Relaxed structures: amorphous SiO2/HfO2 with an oxide layer of 75% Ag and 25% Ge

Each slab has the added oxide between SiO2 below and HfO2 above. Learned potentials melted, quenched and relaxed it. DFT then relaxed only its middle, for up to 12 steps.

A slab (Ag6Ge2Hf24O103Si24), relaxed in r2SCAN:
159
Lattice="10.5 0 0 0 10.5 0 0 0 29" pbc="T T F"
O 0.985 2.749 5.499
O 1.237 5.369 5.626
O 4.037 5.784 5.697
O 2.121 0.061 5.873
O 10.129 0.573 5.874
O 2.299 7.861 5.851
O 9.185 4.072 6.082
Si 1.067 1.28 6.208
Si 0.334 4.105 6.197
O 6.572 4.59 6.185
Si 2.515 6.272 6.174
O 6.233 7.219 6.245
O 8.583 8.67 6.178
O 7.373 2.01 6.261
Si 5.492 5.781 6.511
Si 7.741 3.559 6.713
Si 1.964 9.177 6.748
O 6.373 9.893 6.718
Si 9.562 9.841 6.787
Si 7.108 8.425 6.877
Si 7.122 0.737 7.276
O 0.416 9.106 7.298
O 8.574 0.166 7.803
O 1.441 1.63 7.777
O 0.587 4.054 7.797
O 2.531 6.176 7.792
O 5.068 5.57 8.071
O 2.905 9.26 8.074
O 3.155 3.699 8.342
O 7.752 3.458 8.368
O 7.347 8.009 8.437
O 6.284 1.317 8.533
Si 1.657 3.068 8.514
Si 3.575 5.255 8.626
Ag 5.179 10.153 9.468
Ag 5.143 2.842 9.599
Si 2.691 8.732 9.653
Si 8.454 3.409 9.78
O 1.298 7.881 9.798
O 9.367 4.747 9.962
O 4.1 8.002 9.963
O 1.442 2.923 10.097
Si 7.477 8.101 10.066
O 9.428 2.164 10.189
O 3.718 5.548 10.189
O 9.077 7.841 10.27
O 6.356 7.055 10.597
O 7.154 3.473 10.749
O 2.49 9.986 10.729
Si 0.075 7.82 10.882
O 7.145 9.525 10.864
Si 4.786 6.597 10.976
Si 0.258 2.448 11.113
Si 9.698 5.112 11.518
O 0.184 6.375 11.642
O 5.478 5.151 11.839
O 0.775 1.16 11.915
O 0.348 9.042 11.909
Si 6.91 4.465 12.04
Si 1.488 10.195 12.026
O 10.382 3.72 12.093
O 8.231 5.424 12.133
O 4.094 7.209 12.339
Si 7.069 9.709 12.53
O 7.364 0.737 13.013
O 8.112 8.573 13.037
O 5.571 9.281 13.063
O 7.073 3.464 13.282
Ag 4.107 3.905 13.484
O 2.243 10.095 13.462
Si 4.889 7.868 13.575
Si 6.728 1.991 13.93
O 5.144 1.857 13.973
O 6.063 6.862 14.04
O 2.233 5.073 14.332
Ag 0.445 6.237 14.337
Ge 7.729 7.435 14.357
O 8.823 6.183 14.662
Ag 9.308 3.932 14.775
O 3.823 8.171 14.799
Ge 2.372 9.227 14.995
Ag 5.021 0.212 15.405
O 7.517 2.192 15.362
O 0.847 8.521 15.422
Si 2.075 4.15 15.616
O 0.801 3.092 15.666
O 7.448 8.513 15.67
O 3.567 3.519 15.909
O 2.938 9.886 16.547
O 1.674 4.833 17.092
Hf 7.572 2.664 17.32
O 5.723 1.621 17.367
O 9.394 1.654 17.398
O 5.65 6.988 17.404
O 9.296 6.954 17.393
Hf 0.352 8.253 17.392
O 5.78 9.503 17.38
O 9.206 9.461 17.406
O 2.279 7.369 17.502
Hf 4.078 8.342 17.621
Hf 7.508 8.271 17.598
O 2.298 2.098 17.721
Hf 4.23 2.982 17.682
Hf 0.414 3.065 17.729
O 8.966 4.138 17.755
O 6.155 4.094 17.868
O 0.768 9.768 18.715
Hf 5.799 0.317 18.947
Hf 9.315 0.315 18.892
O 3.841 4.58 18.854
Hf 5.616 5.721 18.905
Hf 9.388 5.701 18.943
Hf 2.179 5.803 18.852
Hf 2.305 0.539 18.953
O 3.91 9.742 19.065
O 0.566 4.494 19.238
O 7.513 9.653 19.208
O 7.533 1.725 19.266
O 7.501 6.684 19.308
O 0.472 7.058 19.343
O 0.469 1.705 19.429
O 4.131 1.751 19.431
O 4.003 7.048 19.386
O 2.257 0.577 21.046
O 5.766 0.58 21.043
O 9.267 0.58 21.039
O 2.255 5.829 21.047
O 5.764 5.833 21.043
O 9.261 5.833 21.05
O 2.259 3.101 21.245
O 5.762 3.105 21.236
O 9.26 3.107 21.237
O 2.269 8.354 21.242
O 5.769 8.357 21.234
O 9.272 8.355 21.242
Hf 0.508 1.987 21.529
Hf 4.012 1.989 21.531
Hf 7.513 1.989 21.524
Hf 0.518 7.237 21.536
Hf 4.018 7.24 21.529
Hf 7.518 7.24 21.53
Hf 2.26 4.572 22.631
Hf 5.763 4.574 22.625
Hf 9.261 4.573 22.631
Hf 2.27 9.822 22.631
Hf 5.771 9.822 22.626
Hf 9.271 9.825 22.626
O 0.513 0.611 23
O 4.015 0.613 22.999
O 7.522 0.613 22.994
O 0.512 5.862 23.008
O 4.011 5.864 22.997
O 7.509 5.865 23.003
O 0.506 3.42 23.057
O 4.014 3.424 23.056
O 7.51 3.423 23.053
O 0.523 8.67 23.063
O 4.024 8.672 23.057
O 7.518 8.673 23.055

A slab (Ag6Ge2Hf24O103Si24), relaxed in r2SCAN:
159
Lattice="10.5 0 0 0 10.5 0 0 0 28" pbc="T T F"
O 5.09 1.649 5.085
O 2.459 2.173 5.1
O 3.092 10.142 5.067
O 7.808 2.2 5.35
O 2.63 7.328 5.374
Si 3.602 1.123 5.57
O 6.095 4.151 5.611
O 10.441 2.784 5.665
O 9.418 0.23 5.828
Si 6.279 2.517 5.802
O 2.141 4.635 5.758
O 0.182 6.115 5.82
Si 3.26 8.761 5.918
Si 1.507 3.139 5.997
Si 9.194 1.832 6.126
O 4.846 8.746 6.141
Si 1.749 6.162 6.15
O 8.343 5.433 6.257
O 9.32 8.074 6.385
Si 6.777 5.261 6.602
O 6.265 6.781 6.557
O 7.219 9.412 6.68
Si 9.443 6.507 6.756
Si 8.832 9.543 6.781
Si 6.088 8.315 7.047
O 3.617 1.126 7.201
O 6.202 2.205 7.4
O 2.619 8.9 7.395
O 1.699 2.822 7.592
O 8.988 1.961 7.751
O 1.749 6.509 7.758
O 6.53 4.688 8.102
Si 3.077 2.262 8.228
O 4.138 3.494 8.328
O 9.324 9.931 8.279
O 9.465 6.393 8.388
Si 5.746 3.326 8.479
Si 2.61 7.685 8.47
O 5.972 8.357 8.68
O 3.969 6.852 8.784
Si 9.232 0.905 8.961
O 0.01 4.203 9.59
O 2.99 1.633 9.72
Si 9.611 5.537 9.748
O 0.044 1.496 9.769
Si 5.103 7.534 9.762
O 1.95 8.065 9.912
O 6.077 2.913 9.998
O 8.109 0.688 10.092
O 8.167 5.04 10.269
O 6.026 6.431 10.39
Si 0.122 2.933 10.592
O 10.183 6.51 10.92
O 4.241 8.219 10.963
O 9.159 8.893 11.133
Si 2.865 2.058 11.294
Si 7.098 5.695 11.279
Si 2.785 7.489 11.252
Ag 0.866 10.078 11.319
Si 8.036 10.108 11.335
O 1.547 3.035 11.364
O 2.888 5.928 11.468
O 6.587 9.515 11.469
O 9.391 2.992 11.624
Si 5.777 3.111 11.574
O 4.172 2.917 11.834
Si 9.315 7.461 11.907
O 6.271 4.571 12.094
O 2.608 0.802 12.245
O 7.896 6.736 12.237
O 6.67 2.084 12.444
O 8.75 0.399 12.615
O 2.055 8.167 12.556
Ge 8.403 2.104 12.765
O 10.067 7.688 13.302
Ag 3.019 5.079 13.361
Ag 5.89 9.285 13.361
Si 1.083 7.848 13.85
Ag 1.475 1.004 14.039
O 8.822 2.801 14.26
O 1.498 6.448 14.621
Ag 3.89 7.479 14.645
Ag 4.215 0.662 14.668
O 1.227 9.154 14.752
O 5.545 5.755 15.089
O 5.012 2.852 15.342
O 5.366 9.044 15.313
Ge 4.363 4.483 15.464
O 0.318 1.005 15.88
Hf 9.674 2.587 16.018
O 2.849 4.648 16.434
O 10.496 4.4 16.542
O 2.808 0.356 16.617
O 8.061 1.39 16.666
O 10.431 7.802 16.67
Hf 1.143 9.668 16.715
O 7.846 4.182 16.805
Hf 1.049 6.114 16.768
O 2.458 7.798 16.763
O 7.654 7.761 16.758
Hf 6.603 5.956 16.906
O 5.536 0.674 17.071
Hf 6.252 2.543 17.118
Hf 6.051 9.178 17.142
O 5.24 4.527 17.377
O 5.164 7.265 17.539
O 9.96 9.827 17.993
O 9.848 2.53 18.207
Hf 9.075 7.934 18.159
Hf 3.653 0.723 18.313
Hf 3.445 4.063 18.416
O 10.091 6.112 18.395
Hf 3.426 7.847 18.438
Hf 8.766 0.866 18.488
O 4.681 2.482 18.455
Hf 9.068 4.406 18.463
O 4.601 9.464 18.58
O 2.244 2.534 18.742
O 2.409 5.955 18.673
O 2.06 9.499 18.723
O 7.512 9.559 18.7
O 7.524 5.953 18.752
O 7.345 2.511 18.853
O 0.328 0.78 20.355
O 5.577 0.775 20.367
O 0.323 4.276 20.356
O 5.573 4.27 20.369
O 0.325 7.778 20.357
O 5.574 7.766 20.369
O 2.857 0.775 20.551
O 8.105 0.773 20.561
O 2.853 4.279 20.553
O 8.1 4.27 20.569
O 2.855 7.778 20.553
O 8.103 7.772 20.564
Hf 1.739 2.526 20.834
Hf 1.738 6.027 20.837
Hf 1.74 9.527 20.837
Hf 6.989 2.521 20.856
Hf 6.989 6.021 20.855
Hf 6.992 9.522 20.851
Hf 4.323 0.773 21.948
Hf 9.581 0.774 21.946
Hf 4.322 4.275 21.95
Hf 9.58 4.271 21.948
Hf 4.322 7.774 21.95
Hf 9.579 7.773 21.947
O 0.376 2.527 22.313
O 5.619 2.521 22.328
O 0.375 6.025 22.314
O 5.619 6.019 22.328
O 0.374 9.529 22.312
O 5.618 9.523 22.318
O 3.176 2.526 22.364
O 8.433 2.52 22.381
O 3.176 6.028 22.369
O 8.434 6.025 22.377
O 3.175 9.525 22.372
O 8.432 9.525 22.377

A slab (Ag6Ge2Hf24O103Si24), relaxed in r2SCAN:
159
Lattice="10.5 0 0 0 10.5 0 0 0 29" pbc="T T F"
O 4.387 8.602 5.359
O 2.157 7.042 5.499
O 7.006 9.18 5.524
O 1.742 9.541 5.577
O 4.971 0.527 5.769
O 9.665 8.575 5.787
Si 2.89 8.423 5.935
Si 5.517 9.542 6.076
O 5.868 2.868 6.214
O 2.182 4.626 6.239
O 10.315 5.756 6.179
O 10.125 0.453 6.307
O 7.888 6.806 6.283
O 8.047 4.34 6.383
Si 8.16 8.385 6.358
Si 0.329 9.527 6.397
O 3.144 2.26 6.522
Si 1.388 6 6.476
Si 4.702 1.822 6.681
O 0.4 2.81 6.697
Si 8.85 5.644 6.848
Si 1.938 3.24 7.002
Si 7.188 3.207 7.106
Si 9.874 1.693 7.279
O 8.286 2.009 7.261
O 3.113 8.473 7.552
O 5.635 9.435 7.689
O 0.643 9.047 7.935
O 1.496 6.551 8.008
O 8.072 8.752 7.952
O 4.987 1.571 8.273
O 8.966 5.626 8.471
Si 1.843 8.073 8.476
O 1.97 3.516 8.587
O 6.578 3.609 8.575
O 10.328 1.296 8.764
Si 6.776 9.222 8.816
Si 5.535 2.634 9.383
O 7.297 0 9.65
O 6.083 8.22 9.905
O 2.397 8.323 9.925
O 2.094 1.316 10.042
Si 2.565 2.874 9.95
O 4.166 3.274 10.01
Si 9.456 6.077 9.975
Si 0.497 0.883 10.158
O 10.151 7.514 10.265
O 0.047 4.965 10.449
O 0.191 9.843 10.462
O 6.207 2.027 10.729
O 8.155 5.984 10.979
Si 6.835 0.576 11.094
O 2.476 6.016 11.172
O 2.03 3.549 11.32
Si 2.575 7.618 11.346
O 10.313 1.714 11.37
Si 5.555 8.467 11.436
Si 1.262 4.967 11.502
Si 10.397 8.668 11.592
O 5.718 10.066 11.715
O 4.053 8.036 11.822
O 8.026 0.681 12.137
O 1.333 8.118 12.246
Si 7.938 6.846 12.334
Ag 4.436 4.158 12.425
O 6.489 7.552 12.37
O 9.099 7.98 12.447
Si 9.57 0.94 12.599
O 10.308 10 12.861
O 0.736 5.217 12.998
O 8.019 5.991 13.7
O 9.584 1.797 13.915
O 3.34 5.221 14.174
O 5.94 4.409 14.352
Ge 1.62 5.108 14.534
Ag 1.118 9.747 14.622
Ag 9.762 7.595 14.736
Si 7.38 5.051 14.898
Ag 5.511 2.417 15.026
O 4.633 7.737 15.227
O 1.13 3.666 15.275
O 8.554 4.119 15.374
O 1.087 6.49 15.487
Hf 9.927 2.659 15.646
Hf 4.67 5.866 15.607
O 6.721 5.954 16.092
O 4.903 0.762 16.159
O 2.34 9.027 16.165
O 0.763 1.232 16.356
Ag 9.364 9.907 16.379
Hf 4.419 9.25 16.491
O 8.451 1.458 16.593
O 3.303 5.521 17.015
Hf 1.744 7.248 17.235
Ag 8.251 7.226 17.235
O 6.258 8.757 17.355
O 10.41 8.233 17.611
O 6.703 3.116 17.779
O 10.167 3.255 17.76
O 3.179 2.723 17.863
O 3.492 7.976 17.947
Hf 5.091 1.806 18
Hf 1.236 1.806 18.14
Ge 8.286 1.827 18.323
O 4.479 10.469 18.548
O 1.325 5.618 18.703
O 6.887 0.798 18.812
O 9.743 0.803 18.829
O 1.658 0.082 19.037
Hf 3.189 4.477 18.957
O 8.417 5.491 19.035
O 4.969 5.387 19.087
Hf 6.566 9.339 19.195
Hf 6.664 4.438 19.319
Hf 10.178 4.529 19.294
Hf 10.313 9.409 19.297
Hf 3.179 9.244 19.443
O 8.428 8.629 19.683
O 4.971 2.922 19.778
O 8.433 2.979 19.752
O 1.397 3.197 19.775
O 1.422 8.192 19.817
O 4.999 8.348 19.933
O 3.194 4.261 21.449
O 6.696 4.258 21.448
O 10.193 4.26 21.448
O 3.201 9.506 21.444
O 6.695 9.51 21.447
O 10.202 9.511 21.444
O 3.197 1.733 21.635
O 6.692 1.732 21.639
O 10.194 1.735 21.642
O 3.195 6.981 21.645
O 6.699 6.98 21.636
O 10.191 6.984 21.642
Hf 8.443 2.85 21.93
Hf 1.445 2.85 21.928
Hf 4.944 2.852 21.93
Hf 1.444 8.097 21.927
Hf 4.948 8.098 21.929
Hf 8.444 8.1 21.927
Hf 3.197 0.262 23.026
Hf 6.694 0.264 23.03
Hf 10.196 0.262 23.028
Hf 3.192 5.512 23.035
Hf 6.695 5.514 23.032
Hf 10.19 5.512 23.033
O 1.442 4.216 23.404
O 4.941 4.22 23.405
O 8.442 4.22 23.403
O 1.449 9.466 23.399
O 4.948 9.469 23.401
O 8.449 9.473 23.395
O 1.449 1.408 23.451
O 4.942 1.413 23.458
O 8.443 1.413 23.457
O 1.438 6.659 23.457
O 4.947 6.661 23.456
O 8.441 6.664 23.463

A slab (Ag6Ge2Hf24O103Si24), relaxed in r2SCAN:
159
Lattice="10.5 0 0 0 10.5 0 0 0 29" pbc="T T F"
O 2.104 0.169 5.514
O 1.002 2.716 5.452
O 2.278 7.878 5.473
O 9.487 4.816 5.569
O 1.642 5.239 5.58
O 3.65 2.209 5.717
O 10.461 9.365 5.776
Si 0.465 4.179 5.994
Si 2.14 1.703 6.066
Si 1.547 9.244 6.055
O 7.857 9.764 6.122
O 6.905 5.936 6.217
O 4.192 6.049 6.159
Si 2.596 6.413 6.178
O 9.032 7.354 6.159
O 5.622 3.816 6.316
Si 8.516 5.862 6.43
O 6.033 1.217 6.488
Si 9.152 8.893 6.588
Si 4.952 2.414 6.664
Si 5.515 5.344 6.831
Si 6.982 0.121 7.191
O 0.287 3.91 7.584
O 2.01 1.713 7.702
O 2.138 6.531 7.733
O 1.738 9.137 7.659
O 8.753 5.523 7.994
O 6.092 9.52 8.02
O 8.085 0.843 8.174
O 4.447 2.524 8.215
O 9.304 9.105 8.223
O 5.449 5.414 8.467
O 3.814 0.083 8.582
Si 2.284 7.912 8.556
Si 3.244 1.565 8.745
Si 9.769 4.477 8.684
O 3.886 8.082 8.804
Si 4.805 9.402 8.991
O 8.876 3.199 9.075
Si 8.7 1.673 9.414
O 10.047 0.772 9.636
Si 9.586 9.691 9.716
O 1.761 7.389 9.961
O 10.28 5.127 10.071
Si 5.342 5.208 10.065
O 2.723 2.038 10.177
O 4.06 4.312 10.487
O 5.199 9.75 10.523
O 8.24 9.604 10.638
O 0.187 9.082 10.705
O 7.902 1.617 10.83
O 5.558 6.697 10.78
O 6.598 4.604 10.984
Si 3.735 2.859 11.15
O 5.07 1.919 11.226
Si 1.093 7.907 11.308
O 8.329 6.518 11.393
Si 9.71 5.633 11.533
Si 5.224 0.365 11.701
Si 6.806 6.096 11.7
Si 8.053 0.274 11.78
O 0.31 6.724 12.054
O 2.188 8.466 12.326
Ag 10.264 2.402 12.444
O 6.609 0.094 12.496
O 2.944 3.006 12.535
O 9.518 4.457 12.587
O 3.952 0.186 12.675
O 9.241 0.428 12.83
O 6.462 6.335 13.278
Ge 3.28 9.274 13.392
Ag 7.89 3.364 13.618
O 3.97 5.607 13.562
O 4.678 8.236 13.628
Ag 0.442 10.369 13.876
Si 5.054 6.679 14.066
Hf 3.001 4.045 14.17
O 1.254 4.774 14.55
O 2.347 9.82 14.748
O 6.643 2.149 14.81
Ag 6.171 9.168 15.236
Ag 1.213 7.907 15.294
Ge 10.404 4.986 15.559
O 9.822 6.638 15.613
O 3.615 2.994 15.659
O 5.091 6.727 15.655
O 9.311 3.702 15.825
Si 6.929 1.443 16.162
O 7.686 10.461 16.216
Ag 3.786 10.335 16.614
O 2.662 8.015 17.148
O 5.557 1.588 17.204
O 7.919 2.063 17.342
O 0.377 5.033 17.378
O 3.065 5.148 17.406
O 0.126 8.824 17.423
Hf 4.202 3.425 17.486
O 5.571 4.899 17.464
O 5.286 8.672 17.52
O 10.45 1.565 17.601
Hf 4.285 6.87 17.561
Hf 9.583 6.985 17.641
Hf 9.263 10.328 17.756
Hf 9.347 3.443 17.918
O 8.178 8.305 18.007
O 8.374 5.421 18.082
O 2.639 3.076 18.749
O 2.534 10.443 18.668
Hf 1.696 8.593 18.849
Hf 1.728 5.123 18.967
Hf 6.5 8.853 19.02
O 7.88 0.032 19.143
Hf 1.371 1.485 19.058
Hf 6.63 1.645 19.068
Hf 6.698 4.965 19.068
O 0.239 6.843 19.324
O 2.839 6.841 19.324
O 5.326 3.305 19.445
O 7.909 3.308 19.402
O 5.698 6.853 19.364
O 0.203 3.454 19.489
O 0.073 10.322 19.516
O 5.406 10.491 19.56
O 1.321 1.627 21.145
O 6.568 1.623 21.133
O 6.571 5.13 21.136
O 1.321 8.62 21.145
O 6.57 8.622 21.14
O 1.324 5.125 21.152
O 4.042 1.616 21.334
O 9.297 1.626 21.335
O 4.047 5.119 21.342
O 9.298 5.122 21.339
O 4.045 8.616 21.34
O 9.296 8.624 21.333
Hf 5.158 3.368 21.617
Hf 10.415 3.374 21.634
Hf 5.164 6.869 21.628
Hf 10.415 6.873 21.63
Hf 5.159 10.368 21.622
Hf 10.413 10.373 21.625
Hf 2.577 1.615 22.73
Hf 7.824 1.622 22.719
Hf 2.58 5.116 22.735
Hf 7.825 5.122 22.722
Hf 2.577 8.614 22.731
Hf 7.828 8.623 22.722
O 1.285 3.367 23.109
O 6.533 3.375 23.085
O 1.285 6.875 23.107
O 6.535 6.874 23.101
O 8.974 6.875 23.148
O 1.286 10.372 23.096
O 6.533 10.379 23.091
O 8.974 10.373 23.148
O 3.729 3.362 23.152
O 8.973 3.371 23.155
O 3.729 6.864 23.158
O 3.728 10.365 23.155

A slab (Ag6Ge2Hf24O103Si24), relaxed in r2SCAN:
159
Lattice="10.5 0 0 0 10.5 0 0 0 29" pbc="T T F"
O 3.56 4.599 5.325
O 1.228 3.155 5.528
O 6.222 5.467 5.58
O 5.62 2.829 5.652
O 1.014 5.761 5.678
O 0.452 0.403 5.923
O 6.392 0.08 6.037
Si 5.069 4.354 5.972
Si 2.032 4.522 5.977
O 8.871 6.285 5.993
O 6.923 8.059 6.101
O 0.21 8.219 6.183
Si 7.275 6.494 6.335
Si 0.953 1.858 6.489
Si 10.4 6.647 6.48
Si 6.131 1.59 6.604
Si 7.186 9.444 6.915
Si 10.399 9.663 6.856
O 8.786 9.761 7.026
O 2.431 1.623 7.099
O 7.603 1.926 7.163
O 10.278 2.245 7.544
O 4.848 4.446 7.579
O 2.263 4.556 7.589
O 5.017 1.381 7.757
O 8.531 4.134 7.919
O 7.056 6.276 7.926
Si 8.781 2.547 8.051
O 0.083 6.417 8.09
Si 3.51 1.493 8.291
O 0.661 9.747 8.301
Si 3.548 4.322 8.548
O 6.623 9.384 8.451
Si 7.683 5.137 8.857
O 3.064 0.186 9.1
O 3.448 2.837 9.195
O 8.547 2.153 9.611
O 6.701 4.007 9.596
Si 10.225 6.164 9.648
Si 1.67 10.036 9.563
O 3.552 5.41 9.713
O 8.616 5.926 9.9
O 6.237 1.099 10.031
Si 6.342 9.959 9.964
Si 7.073 2.503 10.243
O 0.437 4.813 10.207
O 2.333 8.745 10.321
O 0.983 0.674 10.493
O 5.026 9.186 10.526
O 0.046 7.435 10.599
O 7.572 9.503 10.952
Si 3.658 5.442 11.333
Si 3.684 8.598 11.251
O 3.946 7.022 11.63
O 6.983 2.811 11.811
O 4.802 4.409 11.779
Si 0.746 4.535 11.796
Si 0.463 1.234 11.935
Ag 7.089 7.16 11.858
O 9.47 0.6 12.049
O 2.308 4.892 12.037
O 0.482 2.907 12.058
Si 10.459 7.444 12.246
Si 8.436 9.879 12.324
Si 6.126 3.966 12.606
O 10.453 5.803 12.579
O 9.146 8.393 12.614
O 3.443 9.424 12.622
O 1.185 8.252 12.892
O 6.928 5.316 12.953
O 1.356 0.488 13.071
Si 2.045 9.546 13.477
O 7.465 10.401 13.475
O 5.884 3.291 14.05
Hf 7.024 1.446 14.704
O 8.352 2.984 14.717
Hf 6.724 5.029 15.116
O 2.235 9.393 15.055
O 5.176 0.968 15.292
O 8.335 6.138 15.448
Ag 2.968 7.012 15.433
O 5.048 5.925 15.522
O 0.107 4.55 15.737
O 0.384 7.588 15.761
Ge 9.942 6.166 16.131
O 0.327 0.885 16.194
Hf 9.652 2.524 16.155
Ag 2.047 4.003 16.216
O 8.121 0.949 16.29
Ag 4.462 9.228 16.286
O 4.025 3.408 16.426
Ge 4.537 1.756 16.74
Hf 0.674 9.478 16.669
O 6.633 4.21 16.912
O 3.211 0.823 17.399
Hf 4.694 5.173 17.584
O 5.971 1.525 17.741
O 2.985 6.262 17.664
O 9.168 3.448 17.775
O 6.124 9.189 17.754
O 9.521 9.275 17.833
O 9.543 6.321 17.863
O 6.244 6.398 18.097
Hf 7.644 10.392 18.141
O 1.804 9.015 18.228
Hf 7.894 5.041 18.353
O 4.583 3.787 18.991
Ag 10.225 2.339 19.246
Hf 2.887 0.13 19.25
Hf 2.682 7.365 19.341
Hf 9.472 7.755 19.436
Hf 5.958 7.925 19.417
Hf 6.041 2.49 19.549
Ag 2.422 3.348 19.491
O 4.057 8.924 19.476
O 7.775 8.934 19.634
O 7.654 1.102 19.721
O 7.394 3.891 19.745
O 1.15 0.885 19.886
O 4.4 6.444 19.919
O 8.031 6.456 19.917
O 0.818 6.821 19.904
O 4.4 1.164 19.989
O 2.617 2.419 21.582
O 6.12 2.423 21.579
O 9.611 2.425 21.583
O 2.633 7.668 21.575
O 6.127 7.672 21.575
O 9.619 7.673 21.581
O 2.626 5.141 21.774
O 6.126 5.144 21.777
O 9.626 5.147 21.784
O 2.622 10.393 21.771
O 6.126 10.396 21.77
O 9.624 10.395 21.773
Hf 0.873 1.009 22.064
Hf 4.374 1.01 22.059
Hf 7.874 1.015 22.062
Hf 0.878 6.256 22.064
Hf 4.377 6.259 22.061
Hf 7.874 6.263 22.067
Hf 2.623 3.673 23.167
Hf 6.122 3.673 23.167
Hf 9.621 3.674 23.171
Hf 2.628 8.921 23.159
Hf 6.127 8.924 23.159
Hf 9.625 8.926 23.164
O 0.867 2.377 23.537
O 4.373 2.379 23.534
O 7.867 2.381 23.54
O 0.883 7.627 23.531
O 4.381 7.63 23.532
O 7.871 7.632 23.539
O 0.877 4.819 23.597
O 4.372 4.822 23.592
O 7.872 4.824 23.596
O 0.875 10.068 23.59
O 4.375 10.072 23.584
O 7.877 10.075 23.587

A slab (Ag6Ge2Hf24O103Si24), relaxed in r2SCAN:
159
Lattice="10.5 0 0 0 10.5 0 0 0 29" pbc="T T F"
O 8.038 7.598 5.456
O 1.297 8.131 5.542
O 9.515 9.741 5.479
O 1.598 0.231 5.706
O 1.614 5.299 5.659
O 8.597 4.931 5.842
O 6.602 9.758 5.935
O 2.584 2.646 5.956
Si 0.568 9.525 6.039
Si 8.099 9.102 6.086
O 4.185 0.449 6.417
Si 8.619 6.443 6.42
Si 1.216 6.733 6.382
Si 2.69 1.112 6.539
O 0.085 3.268 6.454
Si 1.607 3.85 6.464
O 10.165 6.702 6.822
Si 9.147 3.828 6.917
O 7.977 2.748 7.083
Si 5.559 10.349 7.075
O 2.138 6.81 7.717
O 8.351 9.051 7.698
O 0.426 9.484 7.666
O 6.371 1.012 7.822
O 7.773 6.522 7.793
O 2.039 4.202 7.982
O 2.243 1.185 8.108
O 9.152 0.88 8.283
Si 7.746 1.691 8.279
O 5.19 9.317 8.307
O 9.245 4.48 8.426
Si 9.56 9.828 8.453
Si 2.451 5.575 8.73
O 4.447 2.943 8.824
Si 8.066 5.465 8.973
O 4.051 5.562 8.976
O 6.657 4.666 9.053
Si 3.233 1.906 9.264
Si 5.099 4.349 9.447
O 7.529 2.107 9.833
Ag 1.849 8.984 9.824
O 3.914 0.567 9.891
O 1.393 5.714 9.911
Si 4.978 9.84 9.856
O 9.934 9.501 9.989
O 2.279 2.677 10.287
O 8.428 6.032 10.418
O 6.339 10.362 10.531
O 4.366 8.603 10.691
O 5.072 4.204 11.049
Si 7.147 1.154 11.112
Si 1.42 5.936 11.513
O 2.529 7.094 11.637
Si 9.367 9.587 11.564
O 8.502 0.46 11.711
O 8.463 8.272 11.694
Si 2.155 2.954 11.894
Si 8.841 6.68 11.863
O 10.473 6.452 11.976
O 6.254 2.055 12.117
Si 3.605 8.229 12.105
O 1.891 4.551 12.192
O 0.864 2.146 12.368
Si 5.114 3.224 12.351
O 2.688 9.549 12.424
O 3.634 2.548 12.465
O 0.123 9.421 12.539
O 8.12 6.18 13.184
O 4.53 7.691 13.277
Si 1.454 9.391 13.543
O 5.412 4.131 13.634
Hf 0.301 1.881 14.247
O 1.873 8.027 14.329
Ag 7.085 7.845 14.399
O 1.254 0.11 14.524
O 8.93 1.201 14.609
O 2.057 2.62 14.883
O 3.289 5.325 14.855
Ag 9.483 6.435 14.87
O 10.26 3.71 15.023
Si 4.835 4.685 15.064
Hf 3.69 7.547 15.149
Ag 3.585 1.086 15.387
O 4.279 9.392 15.441
Hf 1.618 4.38 15.626
O 5.508 6.089 15.581
O 6.923 9.739 15.56
Ge 8.344 0.201 15.891
O 4.918 3.489 16.125
Ag 8.573 4.107 16.224
O 0.563 6.063 16.3
O 9.692 9.777 16.486
Hf 5.421 9.454 17.087
O 7.625 1.225 17.209
O 4.214 7.619 17.204
O 2.12 4.206 17.429
O 2.23 0.701 17.484
O 4.981 0.882 17.521
O 6.917 4.5 17.492
O 6.83 7.932 17.538
Hf 6.04 2.618 17.719
O 1.516 8.149 17.702
Hf 5.852 6.19 17.866
Ge 0.618 6.647 17.953
Hf 0.548 10.21 17.97
O 10.102 1.392 18.437
O 9.492 6.625 18.496
O 4.456 2.888 18.94
Hf 3.342 0.948 19.043
O 4.341 9.489 18.952
Ag 8.911 4.304 19.068
O 4.231 5.979 19.054
Hf 3.112 7.962 19.059
Hf 8.391 0.811 19.184
Hf 3.007 4.246 19.16
Hf 8.139 8.021 19.155
O 9.563 9.471 19.212
O 1.635 6.121 19.372
O 7.116 2.435 19.486
O 7.041 9.736 19.54
O 6.939 6.361 19.576
O 1.887 9.734 19.619
O 2.001 2.566 19.662
O 2.992 0.903 21.23
O 8.243 0.902 21.235
O 2.99 4.403 21.233
O 8.242 4.402 21.236
O 2.993 7.902 21.229
O 8.244 7.901 21.235
O 0.464 0.902 21.423
O 5.715 0.903 21.427
O 0.463 4.403 21.427
O 5.713 4.4 21.427
O 0.464 7.903 21.426
O 5.717 7.901 21.426
Hf 1.578 2.654 21.714
Hf 6.83 2.653 21.719
Hf 1.578 6.154 21.713
Hf 6.829 6.15 21.717
Hf 1.58 9.652 21.712
Hf 6.831 9.652 21.716
Hf 4.243 0.901 22.817
Hf 9.495 0.901 22.818
Hf 4.242 4.4 22.817
Hf 9.493 4.402 22.821
Hf 4.243 7.901 22.814
Hf 9.494 7.902 22.819
O 0.141 2.651 23.241
O 2.947 2.654 23.189
O 5.389 2.651 23.244
O 8.199 2.654 23.194
O 0.14 6.153 23.242
O 2.946 6.157 23.188
O 5.388 6.15 23.239
O 8.197 6.154 23.193
O 0.141 9.652 23.239
O 2.948 9.655 23.186
O 5.389 9.65 23.239
O 8.198 9.655 23.192
